Relaxed structures: ZrC on Cd2SeTe(001)

The contact is strained to fit the semiconductor's face, in one or more orientations, and the learned potential PET-MAD chose the terminations. DFT then relaxed each cell, with the semiconductor's middle held.

A periodic cell with two interfaces (C46Cd40Se27Te20Zr53), relaxed in r2SCAN:
186
Lattice="-9.0005 4.5008 0 -4.5002 -9.0015 0 -0.1561 2.262 40.8205" pbc="T T T"
Cd -6.75 -6.751 0
Cd -11.251 -2.25 0
Cd -6.75 -2.25 0
Cd -2.25 -2.25 0
Cd -6.75 2.25 0
Te -4.5 -6.751 1.693
Te -9.001 -2.25 1.693
Te -4.5 -2.25 1.693
Te -9.001 2.25 1.693
Te -4.5 2.25 1.693
Cd -9.001 -4.501 3.385
Cd -4.5 -4.501 3.385
Cd -9 0 3.385
Cd -4.5 0 3.385
Cd -9 4.501 3.385
Se -11.251 -4.501 4.854
Se -6.75 -4.501 4.854
Se -11.251 0 4.854
Se -6.75 0 4.854
Se -2.25 0 4.854
Cd -6.75 -6.751 6.324
Cd -11.251 -2.25 6.324
Cd -6.75 -2.25 6.324
Cd -2.25 -2.25 6.324
Cd -6.75 2.25 6.324
Te -4.501 -6.835 8
Te -4.48 -2.327 7.998
Te -9.004 -2.231 7.96
Te -4.498 2.037 8.078
Te -9.038 2.303 8.119
Cd -8.271 -4.605 9.272
Cd -4.496 -4.59 9.77
Cd -5.178 -0.322 9.778
Cd -9.281 -0.029 9.768
Cd -8.79 4.532 9.887
Se -6.633 -3.855 11.069
Se -11.391 -0.832 11.081
Se -7.148 0.439 11.194
Se -5.815 -7.374 11.724
Se -2.989 -1.687 11.749
Se -11.689 -4.668 12.328
Zr -12.493 -2.188 13.5
Zr -6.488 -5.329 13.581
Zr -5.004 -2.395 13.639
Zr -10.939 0.588 13.572
Zr -6.367 1.953 13.586
C -4.217 2.818 13.632
C -5.683 -7.669 13.655
C -4.28 -4.647 13.666
Zr -9.338 -3.805 13.67
C -7.278 -3.084 13.75
C -10.099 -1.651 13.697
C -2.684 -1.637 13.703
Zr -7.965 -0.897 13.675
C -5.626 -0.129 13.72
Zr -3.484 0.619 13.662
C -8.824 1.364 13.665
Zr -9.521 3.494 13.668
C -6.469 -5.384 15.93
C -9.485 -3.904 15.9
C -12.454 -2.403 15.863
C -4.959 -2.394 15.924
Zr -10.236 -1.633 15.949
C -10.981 0.597 15.928
C -3.438 0.605 15.926
Zr -8.698 1.349 15.949
Zr -1.191 1.375 15.902
C -6.468 2.127 15.887
Zr -4.209 2.87 15.943
C -9.435 3.615 15.861
Zr -4.213 -4.633 15.953
Zr -7.194 -3.143 16.005
Zr -2.738 -1.663 15.963
C -7.945 -0.863 15.955
Zr -5.716 -0.156 15.984
Zr -7.2 4.36 16.062
C -7.218 4.365 18.243
Zr -6.456 -5.398 18.279
C -4.212 -4.648 18.292
Zr -9.454 -3.883 18.303
C -7.218 -3.14 18.305
Zr -12.473 -2.378 18.292
Zr -4.949 -2.401 18.319
C -10.207 -1.642 18.299
C -2.705 -1.64 18.289
Zr -7.971 -0.893 18.297
C -5.702 -0.126 18.298
Zr -10.961 0.609 18.28
Zr -3.452 0.612 18.277
C -8.72 1.369 18.309
C -1.207 1.359 18.293
Zr -6.45 2.101 18.298
C -4.216 2.851 18.294
Zr -9.474 3.604 18.309
Zr -4.211 -4.63 20.63
C -9.455 -3.897 20.629
Zr -7.211 -3.146 20.625
Zr -10.197 -1.633 20.628
Zr -2.705 -1.644 20.645
Zr -5.705 -0.157 20.613
Zr -8.727 1.363 20.615
Zr -1.23 1.351 20.609
Zr -4.203 2.868 20.617
Zr -7.218 4.357 20.629
C -6.464 -5.399 20.658
C -12.467 -2.391 20.651
C -4.959 -2.393 20.666
C -7.958 -0.886 20.668
C -10.955 0.62 20.655
C -3.451 0.606 20.678
C -6.474 2.112 20.664
C -9.469 3.612 20.668
Zr -12.458 -2.386 22.845
Zr -6.459 -5.399 22.885
Zr -9.479 -3.882 22.909
Zr -4.973 -2.374 22.936
Zr -7.901 -0.882 22.905
C -5.713 -0.135 22.912
Zr -10.955 0.582 22.937
Zr -3.525 0.598 22.945
Zr -6.451 2.089 22.86
Zr -9.449 3.641 22.945
C -4.196 -4.639 23.034
C -10.186 -1.639 23.01
C -4.251 2.828 23.04
C -7.227 4.385 23.013
C -7.196 -3.143 23.061
C -2.738 -1.639 23.088
C -8.684 1.36 23.095
C -1.23 1.374 23.107
Zr -7.333 -3.381 25.242
Zr -4.027 -4.763 25.259
C -9.453 -3.88 25.267
Zr -2.69 -1.836 25.306
Zr -10.18 -1.676 25.264
C -10.914 0.535 25.331
Zr -8.809 1.317 25.277
Zr -1.236 1.613 25.297
Zr -4.331 2.995 25.287
Zr -7.065 4.509 25.26
Se -7.755 -0.907 25.987
Se -3.608 0.597 25.977
Se -9.45 3.713 25.95
Se -5.023 -2.524 26.093
Se -12.343 -2.389 26.852
Se -6.5 2.396 26.916
Cd -6.711 -5.256 27.698
Cd -11.325 0.843 27.908
Cd -2.553 -0.967 28.405
Cd -6.926 0.225 28.526
Cd -6.89 4.39 28.744
Te -4.629 -4.509 29.651
Te -8.858 -4.421 29.78
Te -9.334 0.008 29.835
Te -4.641 0.047 30.022
Te -9.324 4.537 29.981
Cd -4.624 -6.597 31.533
Cd -4.743 -2.374 31.503
Cd -9.153 -2.265 31.574
Cd -9.2 2.237 31.615
Cd -4.622 2.429 31.598
Se -2.481 -2.257 33.019
Se -11.398 -2.238 33.018
Se -6.925 -2.24 33.04
Se -6.905 2.27 33.011
Se -2.369 2.282 33.03
Cd -6.906 -4.489 34.496
Cd -11.407 0.012 34.496
Cd -6.906 0.012 34.496
Cd -2.406 0.012 34.496
Cd -6.907 4.512 34.496
Te -9.157 -4.489 36.189
Te -4.656 -4.489 36.189
Te -9.157 0.012 36.189
Te -4.656 0.012 36.189
Te -9.157 4.512 36.189
Cd -4.656 -6.74 37.881
Cd -9.157 -2.239 37.881
Cd -4.656 -2.239 37.881
Cd -9.157 2.262 37.881
Cd -4.656 2.262 37.881
Se -11.407 -2.239 39.35
Se -6.907 -2.239 39.35
Se -2.406 -2.239 39.35
Se -6.906 2.262 39.35
Se -2.406 2.262 39.35

A periodic cell with two interfaces (C25Cd26Se16Te14Zr31), relaxed in r2SCAN:
112
Lattice="4.5002 4.5008 0 -9.0005 4.5008 0 -3.0401 -1.9345 41.5252" pbc="T T T"
Cd -2.25 2.25 0
Cd 2.25 2.25 0
Cd -2.25 6.751 0
Te -4.5 2.25 1.693
Te 0 2.25 1.693
Te -4.5 6.751 1.693
Cd -9 4.501 3.385
Cd -4.5 4.501 3.385
Cd 0 4.501 3.385
Se -6.75 4.501 4.854
Se -2.25 4.501 4.854
Se 2.25 4.501 4.854
Cd -2.25 2.25 6.324
Cd -6.75 6.751 6.324
Cd -2.25 6.751 6.324
Te -4.509 2.221 7.962
Te -4.503 6.967 8.031
Te 0.041 2.07 8.066
Cd -4.523 4.541 9.45
Cd 0.279 4.402 9.559
Cd -0.142 0.132 10.179
Se -2.129 4.552 10.592
Cd -3.025 7.038 11.193
Se 2.053 4.609 11.409
Se -5.646 5.611 11.676
Te -4.913 2.394 13.038
Cd -2.437 4.33 13.14
Te 0.111 1.672 13.263
Zr -6.831 4.334 13.884
Zr -4.652 6.643 13.923
Zr -3.04 0.63 14.034
C -5.604 5.36 15.425
C -7.854 3.105 15.461
C -2.255 1.909 15.627
C 0.123 4.239 15.585
Zr -3.854 3.58 15.681
Zr -1.593 5.854 15.66
Zr -0.536 0.294 15.79
Zr 1.668 2.552 15.764
C -5.032 2.52 17.217
C -2.758 4.754 17.195
Zr -3.329 0.821 17.337
C 0.603 1.401 17.279
Zr -1.104 3.099 17.301
C 2.851 3.636 17.312
Zr -6.69 4.189 17.268
Zr -4.458 6.455 17.266
C -7.827 3.072 18.938
C -5.578 5.324 18.932
Zr -0.515 0.261 19.01
C -2.207 1.958 18.977
Zr 1.742 2.507 19.01
Zr -3.904 3.652 18.985
C 0.03 4.214 18.983
Zr -1.648 5.895 18.977
Zr -3.343 0.839 20.621
Zr -1.082 3.08 20.619
Zr -6.703 4.199 20.633
C -2.775 4.769 20.647
Zr -4.442 6.451 20.623
C -1.64 -0.861 20.667
C 0.608 1.39 20.661
C -5.023 2.517 20.651
Zr -0.512 0.257 22.294
Zr -6.151 1.392 22.307
Zr 1.744 2.511 22.304
C -7.826 3.087 22.33
Zr -3.904 3.651 22.317
C -5.576 5.319 22.345
C -2.209 1.959 22.358
C 0.034 4.206 22.352
Zr -3.314 0.826 23.87
Zr -1.096 3.104 23.877
Zr -4.428 6.462 23.94
Zr -6.7 4.187 23.954
C -1.635 -0.883 24.053
C 0.581 1.42 24.129
C -2.786 4.741 24.098
C -4.999 2.491 24.164
Zr 1.591 2.678 25.606
C -7.819 3.08 25.552
Zr -9.413 4.632 25.601
Zr -6.278 1.5 25.66
Zr -3.734 3.435 25.729
Se -5.544 5.478 26.316
Se -2.881 0.642 26.636
Se -1.151 3.399 26.734
Cd -7.501 3.763 27.8
Se -5.181 2.596 27.967
Cd -0.764 0.346 28.939
Cd -5.367 0.358 29.417
Te -3.389 4.849 30.445
Te -7.391 4.904 30.632
Te -2.927 0.29 30.694
Cd -7.518 2.543 32.166
Cd -3.071 2.728 32.236
Cd 1.488 2.529 32.436
Se -5.304 2.559 33.73
Se -0.833 2.581 33.741
Se -9.721 2.569 33.774
Cd -5.29 0.316 35.201
Cd -0.79 0.316 35.201
Cd -5.29 4.817 35.201
Te -3.04 0.316 36.894
Te -7.54 4.817 36.894
Te -3.04 4.817 36.894
Cd -7.54 2.566 38.586
Cd -3.04 2.566 38.586
Cd 1.46 2.566 38.586
Se -9.79 2.566 40.055
Se -5.29 2.566 40.055
Se -0.79 2.566 40.055
